Relaxed crystal structures

Ti15MnC15H (R-3m), relaxed in r2SCAN:
{"group": "R-3m", "cell": {"a": 12.206, "c": 7.483}, "sites": [["Mn", "3a", 0, 0, 0], ["H", "3b", 0, 0, 0.5], ["Ti", "9e", 0.5, 0, 0], ["Ti", "18h", 0.9131, 0.0869, 0.3248], ["Ti", "18f", 0.2495, 0, 0], ["C", "18h", 0.0818, 0.9182, 0.1667], ["C", "18g", 0.2483, 0, 0.5], ["C", "9d", 0.5, 0, 0.5]]}

CsTi3Bi3 (Immm), relaxed in r2SCAN:
{"group": "Immm", "cell": {"a": 4.657, "b": 12.594, "c": 17.441}, "sites": [["Cs", "4g", 0, 0.3, 0], ["Ti", "4j", 0.5, 0, 0.2724], ["Ti", "8l", 0, 0.1469, 0.2485], ["Bi", "4i", 0, 0, 0.3743], ["Bi", "8l", 0, 0.3369, 0.343]]}

LaTiBi (P4/nmm), relaxed in r2SCAN:
{"group": "P4/nmm", "origin": 2, "cell": {"a": 4.394, "c": 8.622}, "sites": [["Ti", "2a", 0.75, 0.25, 0], ["Bi", "2c", 0.25, 0.25, 0.2302], ["La", "2c", 0.25, 0.25, 0.6444]]}

ScTi14FeC15H (I-4m2), relaxed in PBEsol:
{"group": "I-4m2", "cell": {"a": 8.599, "c": 8.568}, "sites": [["Fe", "2a", 0, 0, 0], ["Sc", "2b", 0, 0, 0.5], ["H", "2c", 0, 0.5, 0.25], ["Ti", "4f", 0, 0.5, 0.9892], ["Ti", "8g", 0.249, 0.249, 0], ["Ti", "8i", 0.2494, 0, 0.2479], ["Ti", "8i", 0.2377, 0, 0.7523], ["C", "2d", 0, 0.5, 0.75], ["C", "4e", 0, 0, 0.2405], ["C", "8i", 0.2479, 0, -0.0006], ["C", "8i", 0.2582, 0, 0.5032], ["C", "8h", 0.249, 0.749, 0.25]]}

RaTi2Sb2 (I4/mmm), relaxed in r2SCAN:
{"group": "I4/mmm", "cell": {"a": 4.39, "c": 15.346}, "sites": [["Ra", "2a", 0, 0, 0], ["Ti", "4d", 0, 0.5, 0.25], ["Sb", "4e", 0, 0, 0.3661]]}
